Relaxed structures from a DFT study of a Si dangling bond (backed by two Si and one O) near the interface of HfO2/nitrided SiO2 on Si(001)

They can include metastable forms and reference structures, such as a clean host or a free molecule. Learned potentials proposed many of the starting structures, and made any amorphous part.

A periodic cell (H3Hf33N8O122Si124, net moment 1 μB), relaxed in r2SCAN:
290
Lattice="10.8885 0 0 0 10.8885 0 0.129 1.8907 38.3862" pbc="T T T"
O 0.252 6.101 0.011
O 2.259 8.238 0.049
Si 6.537 1.256 0.297
Si 1.688 2.231 0.255
Si 7.031 7.471 0.327
Si 9.168 9.768 0.332
Si 9.973 4.979 0.382
Si 4.73 10.557 0.422
Si 3.866 4.443 0.509
Si 1.239 7.166 0.813
Si 2.831 0.564 1.518
Si 5.558 3.148 1.507
Si 0.077 3.256 1.647
Si 8.245 5.961 1.648
Si 5.497 8.688 1.653
Si 8.136 0.416 1.777
Si 10.781 8.747 1.77
Si 2.744 5.862 1.987
Si 6.872 4.541 2.936
Si 1.428 10.107 2.941
Si 4.137 1.887 2.991
Si 9.571 1.867 2.976
Si 9.483 7.334 3.129
Si 4.158 7.352 3.083
Si 1.342 4.501 3.219
Si 6.816 9.948 3.152
Si 0.076 0.539 4.355
Si 5.44 0.496 4.397
Si 8.211 3.221 4.359
Si 5.542 5.939 4.364
Si 2.743 8.72 4.372
Si 2.796 3.176 4.464
Si 10.873 5.952 4.459
Si 8.171 8.652 4.523
Si 6.837 1.859 5.723
Si 4.156 4.598 5.744
Si 1.399 7.332 5.745
Si 9.596 10.055 5.744
Si 1.407 1.84 5.806
Si 9.527 4.572 5.795
Si 6.835 7.272 5.837
Si 4.091 10.044 5.785
Si 8.207 0.512 7.089
Si 0.036 3.225 7.141
Si 5.494 3.22 7.106
Si 2.778 5.96 7.088
Si 0.033 8.676 7.112
Si 5.456 8.669 7.143
Si 2.748 0.486 7.177
Si 8.201 5.927 7.185
Si 4.124 1.883 8.497
Si 9.536 1.857 8.481
Si 1.42 4.608 8.473
Si 6.818 4.57 8.501
Si 4.111 7.295 8.495
Si 9.6 7.301 8.509
Si 1.369 10.007 8.499
Si 6.856 10.045 8.477
Si 10.897 0.494 9.832
Si 8.197 3.24 9.84
Si 2.711 8.619 9.83
Si 8.205 8.655 9.835
Si 5.497 0.529 9.852
Si 2.767 3.262 9.86
Si 5.459 5.921 9.861
Si 0.101 5.955 9.886
Si 4.074 9.999 11.104
Si 1.354 1.897 11.158
Si 6.82 1.954 11.231
Si 9.596 4.57 11.188
Si 6.861 7.259 11.188
Si 9.581 9.988 11.201
Si 4.091 4.625 11.291
Si 1.476 7.268 11.323
Si 5.373 8.573 12.434
Si 2.72 11.389 12.42
Si 8.216 11.427 12.45
Si 10.927 3.239 12.598
Si 8.277 5.925 12.565
Si 0.072 8.632 12.603
Si 5.46 3.323 12.67
Si 2.837 5.949 12.816
Si 6.713 10.071 13.551
Si 3.985 1.875 13.82
Si 9.546 1.802 13.895
Si 1.444 10.042 13.865
Si 9.642 7.268 13.998
Si 1.367 4.567 14.107
Si 6.885 4.702 14.053
Si 4.311 7.319 14.194
Si 7.831 8.497 14.74
Si 5.2 11.163 14.945
Si 8.374 3.334 15.219
Si 3.031 8.995 15.236
Si 0.215 11.511 15.21
Si 2.421 2.834 15.303
Si 6.495 6.705 15.362
Si 10.598 5.6 15.497
O 9.514 4.407 15.608
O 4.158 10.116 15.643
O 1.282 1.73 15.796
H 7.99 9.147 16.047
O 5.987 1.01 16.13
O 10.371 10.695 16.425
H 3.111 3.326 16.517
O 7.856 2.735 16.648
O 2.276 8.571 16.623
O 7.275 6.713 16.904
O 10.797 5.874 17.11
Si 7.011 1.494 17.246
O 7.998 11.152 17.584
Si 9.413 10.37 17.676
O 2.296 6.264 17.828
O 4.467 7.808 17.827
O 9.253 8.734 17.823
Si 2.834 7.779 17.935
Si 7.983 7.717 18.026
Si 0.879 5.685 18.401
O 6.064 1.997 18.454
O 6.822 8.746 18.479
O 1.41 4.157 18.789
O 4.216 3.941 18.87
O 10.106 11.009 19
Si 5.425 8.221 19.071
Si 5.645 3.29 19.306
O 8.298 6.722 19.317
N 2.403 8.33 19.452
N 6.897 4.331 19.589
Si 2.796 4.211 19.659
O 0.27 6.396 19.738
O 2.724 11.073 19.842
O 5.725 6.88 19.947
O 4.827 9.419 19.962
Si 7.025 5.919 20.078
Si 3.225 9.576 20.229
O 8.395 1.906 20.304
Si 9.589 11.753 20.329
O 2.791 5.516 20.583
O 2.846 2.883 20.684
O 0.085 1.69 20.904
O 5.486 2.683 20.923
O 9.789 4.226 21.102
Hf 1.81 7.281 21.202
O 9.401 10.598 21.432
Hf 7.743 3.529 21.451
Hf 9.751 6.334 21.498
O 10.779 8.262 21.594
Hf 1.937 11.534 21.581
Si 4.085 2.759 21.744
N 7.584 5.694 21.682
Si 10.607 3.031 21.877
N 2.692 9.437 21.864
O 8.338 8.212 21.966
Si 9.59 9.201 22.18
O 0.648 5.889 22.317
O 3.607 1.393 22.496
O 1.079 3.324 22.63
O 9.335 2.501 22.739
O 4.083 3.976 22.811
O 2.995 6.748 22.866
O 5.487 8.166 23.041
Hf 7.124 7.141 23.254
O 7.011 3.402 23.398
Hf 2.155 4.946 23.417
O 1.361 11.307 23.501
O 9.228 6.342 23.662
Hf 3.655 8.534 23.668
O 9.705 9.585 23.757
O 1.453 8.366 24.306
Hf 3.072 1.271 24.589
O 4.943 2.112 24.629
Hf 8.369 2.304 24.554
Hf 5.353 4.126 24.554
O 6.387 5.88 24.765
O 7.107 11.57 24.76
Hf 0.57 9.993 24.946
O 1.09 5.643 24.987
O 3.593 10.274 25.032
O 2.048 3.014 25.056
O 3.612 4.919 25.146
O 7.51 8.29 25.061
O 9.822 11.832 25.081
O 9.917 3.657 25.187
Hf 9.946 5.647 25.348
Hf 8.317 10.094 25.343
O 3.752 7.647 25.504
Hf 0.332 2.288 25.979
Hf 1.951 7.234 26
O 1.499 11.5 26.011
O 9.953 9.486 26.296
Hf 5.786 1.412 26.475
O 7.727 2.567 26.455
Hf 6.924 6.854 26.544
O 5.34 3.592 26.619
O 8.495 5.726 26.639
O 3.661 1.615 26.702
Hf 3.22 3.777 26.844
O 1.439 9.071 26.754
O 10.874 6.705 27.046
Hf 3.068 10.396 27.195
O 5.588 8.187 27.327
O 7.708 10.882 27.273
O 5.102 10.632 27.547
O 10.227 1.797 27.644
O 1.403 3.231 27.598
O 2.631 5.94 27.639
O 5.85 5.763 27.923
O 8.104 8.207 28.004
Hf 10.091 8.498 27.998
Hf 8.295 1.787 28.288
O 6.216 1.945 28.43
Hf 6.572 9.548 28.529
Hf 4.394 7.173 28.613
O 3.093 8.794 28.632
O 1.928 11.235 28.667
O 3.879 3.806 28.844
Hf 5.929 3.91 28.797
Hf 0.91 5.752 28.862
Hf 0.732 1.97 29.208
O 7.926 3.611 29.305
O 10.316 10.034 29.268
O 0.568 7.685 29.358
O 10.694 4.121 29.499
O 5.615 8.313 29.832
Hf 1.536 9.597 29.934
O 9.543 1.724 30.018
O 4.628 6.055 30.327
O 7.358 10.506 30.251
O 2.057 5.669 30.373
O 1.97 2.889 30.61
Hf 9.275 3.751 30.849
Hf 3.421 4.372 30.802
O 5.547 3.592 30.887
O 0.865 11.598 30.941
O 8.79 5.638 31.11
O 3.026 9.79 31.162
Hf 9.743 10.911 31.236
O 0.19 9.261 31.646
Hf 5.459 7.472 31.723
Si 6.694 10.673 31.831
Si 6.07 2.672 32.149
N 5.553 11.967 32.054
O 7.765 2.761 32.303
O 10.981 4.077 32.343
Hf 1.174 2.242 32.413
N 5.713 9.388 32.366
Si 8.452 6.412 32.499
O 9.111 7.911 32.541
O 6.877 6.501 32.642
O 0.524 6.652 32.587
Hf 4.002 10.474 32.645
N 8.155 10.967 32.648
N 10.163 1.612 32.693
Si 10.716 8.12 32.721
O 3.103 3.866 32.817
O 3.986 6.956 32.899
Si 8.6 12.452 33.308
Si 10.854 5.335 33.361
O 5.603 3.452 33.496
O 2.618 12.048 33.492
O 9.259 5.573 33.652
O 2.931 9.482 33.998
Si 4.165 3.88 34.074
O 0.327 8.629 34.166
Si 3.976 6.801 34.499
O 0.7 5.049 34.778
Si 1.825 8.625 34.783
O 8.263 1.873 34.883
O 1.068 2.53 34.852
O 4.266 5.26 34.871
Si 2.519 1.757 35.016
O 2.49 7.168 35.034
O 3.706 2.811 35.209
O 5.147 7.695 35.215
Si 0.444 3.786 35.759
O 9.745 3.693 35.966
O 1.598 9.278 36.233
Si 8.681 2.519 36.326
O 2.53 11.678 36.267
O 4.252 9.705 36.629
Si 5.144 8.349 36.69
Si 2.738 10.2 36.877
O 7.398 3.101 37.158
O 1.221 3.731 37.156
O 6.589 8.741 37.296
O 9.562 12.396 37.267
H 4.632 12.094 37.392
O 4.469 7.262 37.659
O 2.923 5.266 38.279
O 8.258 10.482 38.269

A periodic cell (H3Hf33N8O122Si124, charge +1), relaxed in r2SCAN:
290
Lattice="10.8885 0 0 0 10.8885 0 0.129 1.8907 38.3862" pbc="T T T"
O 2.295 8.27 0.044
O 0.233 6.089 0.111
Si 1.731 2.216 0.217
Si 6.539 1.259 0.279
Si 7.024 7.501 0.283
Si 9.177 9.784 0.31
Si 4.728 10.563 0.397
Si 3.882 4.449 0.504
Si 10.07 5.071 0.802
Si 1.291 7.218 0.825
Si 2.842 0.564 1.514
Si 5.557 3.141 1.502
Si 5.492 8.694 1.631
Si 0.116 3.16 1.683
Si 8.159 5.999 1.698
Si 8.13 0.41 1.764
Si 10.792 8.774 1.757
Si 2.764 5.869 1.983
Si 1.434 10.121 2.947
Si 9.544 1.842 3.005
Si 4.138 1.888 2.989
Si 6.842 4.518 2.966
Si 4.169 7.362 3.084
Si 9.513 7.359 3.136
Si 6.809 9.948 3.14
Si 1.349 4.535 3.227
Si 0.076 0.534 4.372
Si 5.438 0.495 4.395
Si 8.207 3.221 4.38
Si 5.532 5.944 4.38
Si 2.749 8.728 4.372
Si 2.791 3.172 4.463
Si 10.871 5.963 4.48
Si 8.157 8.655 4.522
Si 6.829 1.853 5.731
Si 4.143 4.603 5.749
Si 9.594 10.048 5.749
Si 1.401 1.845 5.815
Si 9.524 4.575 5.808
Si 1.407 7.343 5.753
Si 6.835 7.272 5.845
Si 4.093 10.049 5.79
Si 8.203 0.508 7.094
Si 5.485 3.219 7.108
Si 2.774 5.964 7.099
Si 0.032 8.677 7.12
Si 5.456 8.674 7.148
Si 2.748 0.491 7.181
Si 0.035 3.231 7.151
Si 8.2 5.931 7.197
Si 4.12 1.886 8.505
Si 9.534 1.857 8.484
Si 1.418 4.613 8.483
Si 6.811 4.573 8.503
Si 4.111 7.299 8.499
Si 9.6 7.303 8.52
Si 1.368 10.013 8.502
Si 6.855 10.045 8.486
Si 10.896 0.498 9.836
Si 8.192 3.241 9.84
Si 2.708 8.623 9.831
Si 8.204 8.656 9.844
Si 5.495 0.532 9.858
Si 2.766 3.267 9.868
Si 5.457 5.924 9.866
Si 0.1 5.958 9.896
Si 4.072 10.001 11.106
Si 1.351 1.901 11.163
Si 6.817 1.957 11.235
Si 9.592 4.571 11.192
Si 6.86 7.259 11.194
Si 9.582 9.991 11.205
Si 4.089 4.63 11.296
Si 1.476 7.272 11.329
Si 5.368 8.573 12.434
Si 2.718 11.392 12.422
Si 8.215 11.431 12.45
Si 10.925 3.242 12.603
Si 8.275 5.925 12.571
Si 0.073 8.637 12.607
Si 5.458 3.327 12.673
Si 2.837 5.955 12.823
Si 6.709 10.074 13.543
Si 3.981 1.88 13.82
Si 9.544 1.803 13.898
Si 1.446 10.047 13.869
Si 9.641 7.273 14
Si 1.366 4.573 14.109
Si 6.881 4.702 14.057
Si 4.312 7.324 14.202
Si 7.829 8.503 14.735
Si 5.205 11.172 14.943
Si 8.371 3.334 15.224
Si 3.035 9.005 15.245
Si 0.213 11.513 15.214
Si 2.42 2.84 15.308
Si 6.495 6.71 15.361
Si 10.598 5.606 15.501
O 9.513 4.415 15.58
O 4.165 10.125 15.641
O 1.279 1.736 15.791
H 7.987 9.16 16.037
O 6.008 1.032 16.104
O 10.368 10.695 16.42
H 3.115 3.331 16.518
O 2.274 8.585 16.623
O 7.871 2.739 16.656
O 7.276 6.714 16.889
O 10.786 5.869 17.11
Si 7.016 1.498 17.247
O 7.995 11.148 17.574
Si 9.41 10.367 17.676
O 2.282 6.273 17.809
O 4.461 7.809 17.816
O 9.248 8.731 17.806
Si 2.829 7.782 17.936
Si 7.979 7.716 18.023
O 6.056 1.996 18.442
Si 0.876 5.688 18.402
O 6.816 8.744 18.463
O 1.411 4.16 18.779
O 4.212 3.938 18.859
O 10.103 11.002 18.997
Si 5.421 8.22 19.063
Si 5.64 3.29 19.3
O 8.293 6.719 19.306
N 2.402 8.331 19.451
N 6.894 4.329 19.576
Si 2.795 4.212 19.654
O 0.266 6.399 19.734
O 2.722 11.072 19.842
O 5.722 6.878 19.935
O 4.827 9.419 19.953
Si 7.021 5.916 20.071
Si 3.225 9.576 20.229
O 8.393 1.902 20.29
Si 9.587 11.75 20.327
O 2.792 5.523 20.567
O 2.843 2.887 20.68
O 0.084 1.688 20.895
O 5.482 2.683 20.914
O 9.789 4.226 21.093
Hf 1.811 7.28 21.205
Hf 7.742 3.527 21.44
O 9.402 10.596 21.43
Hf 9.751 6.331 21.5
O 10.781 8.26 21.594
Hf 1.934 11.532 21.58
Si 4.083 2.76 21.74
N 7.582 5.692 21.674
Si 10.606 3.03 21.868
N 2.695 9.434 21.864
O 8.34 8.208 21.96
Si 9.591 9.198 22.178
O 0.65 5.884 22.312
O 3.605 1.393 22.491
O 1.075 3.319 22.627
O 9.33 2.498 22.724
O 4.083 3.976 22.807
O 2.995 6.743 22.867
O 5.486 8.162 23.035
Hf 7.124 7.139 23.247
O 7.005 3.398 23.384
Hf 2.154 4.939 23.417
O 1.362 11.303 23.5
O 9.228 6.339 23.655
Hf 3.657 8.529 23.668
O 9.705 9.579 23.756
O 1.457 8.362 24.306
Hf 8.363 2.299 24.535
Hf 5.355 4.125 24.549
Hf 3.077 1.264 24.584
O 4.943 2.111 24.627
O 6.389 5.878 24.759
O 7.104 11.567 24.76
Hf 0.57 9.987 24.943
O 2.056 3.012 25.043
O 1.088 5.637 24.987
O 3.6 10.269 25.033
O 3.613 4.922 25.143
O 7.508 8.291 25.056
O 9.82 11.831 25.066
O 9.911 3.654 25.17
Hf 9.942 5.642 25.341
Hf 8.317 10.093 25.341
O 3.755 7.646 25.51
Hf 0.334 2.286 25.949
Hf 1.953 7.226 25.999
O 1.501 11.495 26.007
O 9.954 9.489 26.296
O 7.716 2.588 26.43
Hf 5.78 1.412 26.472
Hf 6.921 6.856 26.537
O 5.336 3.592 26.619
O 8.493 5.731 26.635
O 3.659 1.61 26.7
Hf 3.221 3.779 26.837
O 1.439 9.062 26.757
O 10.874 6.695 27.048
Hf 3.071 10.39 27.192
O 5.591 8.193 27.334
O 7.707 10.894 27.277
O 10.231 1.797 27.613
O 1.4 3.231 27.583
O 2.627 5.939 27.641
O 5.102 10.633 27.558
O 5.848 5.765 27.918
O 8.104 8.211 27.998
Hf 10.093 8.486 27.988
Hf 8.294 1.822 28.251
O 6.219 1.951 28.424
Hf 6.579 9.551 28.532
Hf 4.395 7.174 28.612
O 3.093 8.793 28.642
O 1.927 11.222 28.666
O 3.878 3.814 28.837
Hf 5.93 3.915 28.798
Hf 0.902 5.74 28.859
Hf 0.726 1.96 29.174
O 7.922 3.612 29.326
O 10.318 10.021 29.265
O 0.565 7.676 29.36
O 10.702 4.089 29.508
O 5.621 8.311 29.839
Hf 1.528 9.586 29.929
O 9.528 1.703 29.967
O 4.64 6.046 30.324
O 7.389 10.466 30.287
O 2.054 5.67 30.369
O 1.987 2.871 30.582
Hf 3.417 4.371 30.786
O 5.512 3.572 30.889
Hf 9.299 3.7 30.876
O 0.844 11.6 30.929
O 8.826 5.601 31.136
O 2.999 9.757 31.195
Hf 9.716 10.915 31.196
Hf 5.486 7.451 31.715
O 0.163 9.28 31.657
Si 6.705 10.647 31.854
Si 6.031 2.647 32.142
N 5.543 11.933 32.052
O 7.713 2.765 32.297
O 0.165 4.117 32.328
Hf 1.182 2.256 32.364
N 5.721 9.364 32.39
Si 8.474 6.383 32.511
N 10.112 1.736 32.58
O 6.895 6.471 32.647
O 0.553 6.69 32.618
O 9.111 7.894 32.572
Hf 4.005 10.448 32.648
Si 10.709 8.143 32.74
N 8.166 10.974 32.669
O 3.073 3.85 32.81
O 3.998 6.948 32.886
Si 8.586 12.49 33.27
Si 10.894 5.351 33.355
O 5.561 3.402 33.505
O 2.587 12.036 33.472
O 9.297 5.56 33.669
Si 4.13 3.858 34.067
O 2.95 9.502 34.067
O 0.333 8.665 34.185
Si 3.975 6.779 34.479
O 0.729 5.042 34.782
Si 1.832 8.613 34.795
O 8.296 1.914 34.864
O 1.018 2.494 34.864
O 4.257 5.241 34.863
Si 2.479 1.734 34.992
O 2.489 7.148 35.012
O 3.646 2.806 35.214
O 5.144 7.67 35.214
Si 0.446 3.781 35.745
O 9.751 3.738 36.013
O 2.502 11.642 36.239
Si 8.689 2.546 36.307
O 1.63 9.195 36.291
O 4.285 9.712 36.641
Si 5.158 8.345 36.669
Si 2.758 10.182 36.857
O 7.399 3.111 37.149
O 1.23 3.725 37.15
O 6.616 8.731 37.27
O 9.562 12.411 37.253
H 4.611 12.114 37.367
O 4.499 7.28 37.678
O 2.929 5.284 38.269
O 8.287 10.476 38.257

A periodic cell (H3Hf33N8O122Si124, charge +1), relaxed in HSE06:
290
Lattice="10.8885 0 0 0 10.8885 0 0.129 1.8907 38.3862" pbc="T T T"
O 2.271 8.277 0.048
O 0.226 6.092 0.138
Si 1.734 2.217 0.239
Si 6.541 1.252 0.296
Si 7.027 7.498 0.303
Si 9.177 9.778 0.325
Si 4.728 10.561 0.425
Si 3.89 4.437 0.527
Si 1.288 7.22 0.843
Si 10.08 5.082 0.85
Si 2.844 0.566 1.539
Si 5.56 3.128 1.524
Si 0.125 3.16 1.708
Si 8.154 6 1.723
Si 5.5 8.696 1.652
Si 8.134 0.407 1.776
Si 10.792 8.775 1.776
Si 2.769 5.872 1.991
Si 9.548 1.84 3.017
Si 4.142 1.885 3.009
Si 6.843 4.511 2.983
Si 1.435 10.12 2.962
Si 4.173 7.361 3.097
Si 1.358 4.537 3.242
Si 9.512 7.359 3.152
Si 6.816 9.949 3.155
Si 0.079 0.535 4.382
Si 5.442 0.492 4.408
Si 8.212 3.218 4.39
Si 5.536 5.942 4.389
Si 2.753 8.727 4.381
Si 2.797 3.174 4.475
Si 10.875 5.964 4.488
Si 8.162 8.657 4.535
Si 6.833 1.853 5.738
Si 1.405 1.847 5.82
Si 4.148 4.604 5.756
Si 9.528 4.575 5.813
Si 1.411 7.344 5.758
Si 4.096 10.048 5.796
Si 9.597 10.049 5.756
Si 6.838 7.271 5.851
Si 8.206 0.508 7.096
Si 5.489 3.222 7.11
Si 2.778 5.965 7.1
Si 0.036 8.678 7.121
Si 5.46 8.674 7.149
Si 2.752 0.492 7.183
Si 0.039 3.231 7.153
Si 8.205 5.932 7.198
Si 4.124 1.888 8.503
Si 9.537 1.857 8.481
Si 1.422 4.615 8.48
Si 6.815 4.575 8.501
Si 4.115 7.3 8.497
Si 9.605 7.305 8.518
Si 1.371 10.014 8.5
Si 6.857 10.046 8.484
Si 10.898 0.498 9.829
Si 8.196 3.243 9.831
Si 2.712 8.624 9.823
Si 8.208 8.659 9.836
Si 5.498 0.533 9.852
Si 2.769 3.268 9.86
Si 5.462 5.928 9.861
Si 0.105 5.96 9.89
Si 4.072 10.005 11.094
Si 1.352 1.904 11.15
Si 6.82 1.961 11.223
Si 9.595 4.572 11.176
Si 6.865 7.265 11.184
Si 9.586 9.992 11.197
Si 4.092 4.634 11.284
Si 1.483 7.274 11.319
Si 5.373 8.583 12.419
Si 2.715 11.393 12.405
Si 8.222 11.437 12.434
Si 8.279 5.926 12.549
Si 10.928 3.247 12.586
Si 0.078 8.637 12.593
Si 5.46 3.329 12.654
Si 2.843 5.958 12.81
Si 6.715 10.083 13.527
Si 3.982 1.881 13.795
Si 9.549 1.81 13.88
Si 1.445 10.05 13.857
Si 6.883 4.706 14.028
Si 9.649 7.262 13.973
Si 1.368 4.572 14.089
Si 4.318 7.333 14.179
Si 7.836 8.494 14.694
Si 5.205 11.178 14.922
Si 8.37 3.341 15.197
Si 3.04 9.01 15.225
Si 0.213 11.518 15.2
Si 2.422 2.839 15.283
Si 6.489 6.716 15.318
Si 10.601 5.601 15.481
O 9.512 4.416 15.554
O 4.17 10.127 15.61
O 1.283 1.739 15.764
H 7.998 9.143 16
O 5.981 1.052 16.091
O 10.364 10.711 16.41
H 3.117 3.33 16.492
O 7.854 2.748 16.621
O 2.283 8.595 16.603
O 7.248 6.738 16.85
O 10.793 5.863 17.086
Si 7.003 1.512 17.221
O 7.983 11.162 17.534
Si 9.394 10.383 17.655
O 2.272 6.293 17.793
O 4.452 7.813 17.81
O 9.221 8.749 17.779
Si 2.823 7.798 17.921
Si 7.954 7.729 17.988
O 6.064 2.008 18.43
Si 0.875 5.696 18.384
O 6.797 8.753 18.444
O 4.212 3.937 18.84
O 1.419 4.173 18.755
O 10.074 11.018 18.982
Si 5.412 8.22 19.053
Si 5.636 3.291 19.294
O 8.273 6.724 19.258
N 2.392 8.347 19.434
Si 2.8 4.226 19.631
N 6.887 4.329 19.583
O 0.262 6.398 19.718
O 2.731 11.079 19.845
O 5.723 6.88 19.919
O 4.823 9.412 19.951
Si 7.024 5.924 20.05
Si 3.224 9.58 20.217
O 8.391 1.902 20.306
Si 9.581 11.75 20.325
O 2.798 5.543 20.529
O 2.835 2.915 20.669
O 0.079 1.679 20.901
O 5.465 2.684 20.901
O 9.787 4.22 21.1
Hf 1.812 7.277 21.182
Hf 7.744 3.537 21.434
O 9.411 10.583 21.414
Hf 9.754 6.33 21.503
O 10.779 8.252 21.596
Hf 1.931 11.509 21.581
Si 4.068 2.768 21.725
N 7.592 5.705 21.652
N 2.689 9.431 21.849
Si 10.602 3.023 21.87
O 8.345 8.207 21.965
Si 9.593 9.195 22.177
O 0.658 5.88 22.294
O 3.588 1.406 22.481
O 1.065 3.321 22.633
O 9.328 2.496 22.728
O 4.079 3.976 22.8
O 2.986 6.743 22.851
O 5.483 8.154 23.041
Hf 7.123 7.14 23.245
O 7.01 3.405 23.382
Hf 2.15 4.943 23.412
O 1.372 11.298 23.506
O 9.227 6.327 23.646
Hf 3.651 8.523 23.665
O 9.707 9.588 23.75
O 1.462 8.364 24.311
Hf 8.363 2.297 24.533
Hf 5.351 4.122 24.542
Hf 3.077 1.261 24.584
O 4.943 2.112 24.627
O 6.386 5.878 24.757
O 7.11 11.565 24.762
Hf 0.574 9.986 24.946
O 1.083 5.644 24.978
O 3.597 10.269 25.034
O 2.054 3.003 25.053
O 3.609 4.907 25.137
O 7.505 8.291 25.055
O 9.818 11.829 25.075
O 9.907 3.652 25.181
Hf 9.94 5.64 25.335
Hf 8.32 10.092 25.344
O 3.749 7.639 25.498
Hf 0.334 2.284 25.953
Hf 1.953 7.225 26.001
O 1.502 11.493 26.008
O 9.955 9.469 26.287
O 7.709 2.587 26.425
Hf 5.779 1.413 26.472
Hf 6.911 6.86 26.535
O 5.331 3.593 26.618
O 8.493 5.755 26.624
O 3.66 1.606 26.697
Hf 3.221 3.771 26.834
O 1.443 9.062 26.757
O 10.876 6.687 27.046
Hf 3.071 10.391 27.196
O 5.586 8.189 27.347
O 7.705 10.894 27.281
O 10.237 1.801 27.618
O 1.399 3.234 27.587
O 2.621 5.935 27.636
O 5.103 10.633 27.556
O 5.85 5.766 27.93
O 8.099 8.22 27.996
Hf 10.09 8.479 27.987
Hf 8.296 1.83 28.242
O 6.225 1.953 28.419
Hf 6.574 9.552 28.537
Hf 4.398 7.168 28.632
O 3.093 8.79 28.65
O 1.925 11.215 28.674
O 3.882 3.818 28.838
Hf 5.931 3.911 28.799
Hf 0.9 5.728 28.858
Hf 0.727 1.961 29.179
O 7.921 3.603 29.337
O 10.32 10.007 29.27
O 0.558 7.664 29.352
O 10.704 4.075 29.528
O 5.629 8.3 29.844
Hf 1.524 9.58 29.934
O 9.522 1.693 29.957
O 4.644 6.044 30.345
O 7.386 10.459 30.297
O 2.064 5.667 30.353
O 1.989 2.861 30.595
Hf 3.418 4.366 30.786
O 5.501 3.556 30.89
Hf 9.3 3.676 30.897
O 0.828 11.602 30.935
O 8.836 5.578 31.174
O 2.982 9.764 31.212
Hf 9.71 10.916 31.192
Hf 5.503 7.45 31.725
O 0.148 9.269 31.656
Si 6.706 10.646 31.861
Si 6.019 2.639 32.147
N 5.54 11.925 32.06
O 7.695 2.761 32.306
Hf 1.176 2.26 32.368
O 0.172 4.119 32.355
N 5.72 9.366 32.391
Si 8.485 6.373 32.537
N 10.088 1.769 32.551
O 0.551 6.686 32.648
O 9.119 7.882 32.598
O 6.909 6.474 32.66
Hf 4.006 10.445 32.654
N 8.168 10.977 32.672
O 3.073 3.849 32.811
Si 10.713 8.14 32.752
O 4.02 6.965 32.904
Si 8.576 12.495 33.27
Si 10.893 5.348 33.384
O 5.548 3.393 33.507
O 2.573 12.04 33.482
O 9.301 5.557 33.702
Si 4.122 3.857 34.069
O 2.968 9.512 34.093
O 0.355 8.681 34.182
Si 3.985 6.782 34.491
O 0.723 5.032 34.811
Si 1.846 8.618 34.801
O 8.306 1.914 34.868
O 1.011 2.485 34.895
O 4.257 5.24 34.86
Si 2.475 1.732 35.002
O 2.497 7.153 35.014
O 3.635 2.81 35.215
O 5.148 7.662 35.242
Si 0.443 3.773 35.774
O 9.75 3.726 36.044
O 2.528 11.633 36.24
Si 8.684 2.535 36.32
O 1.633 9.192 36.297
Si 5.165 8.331 36.698
O 4.283 9.689 36.684
Si 2.759 10.176 36.868
O 7.396 3.099 37.165
O 1.223 3.727 37.179
O 6.62 8.729 37.294
O 9.548 12.395 37.264
H 4.606 12.112 37.397
O 4.531 7.254 37.705
O 2.933 5.279 38.296
O 8.298 10.46 38.285
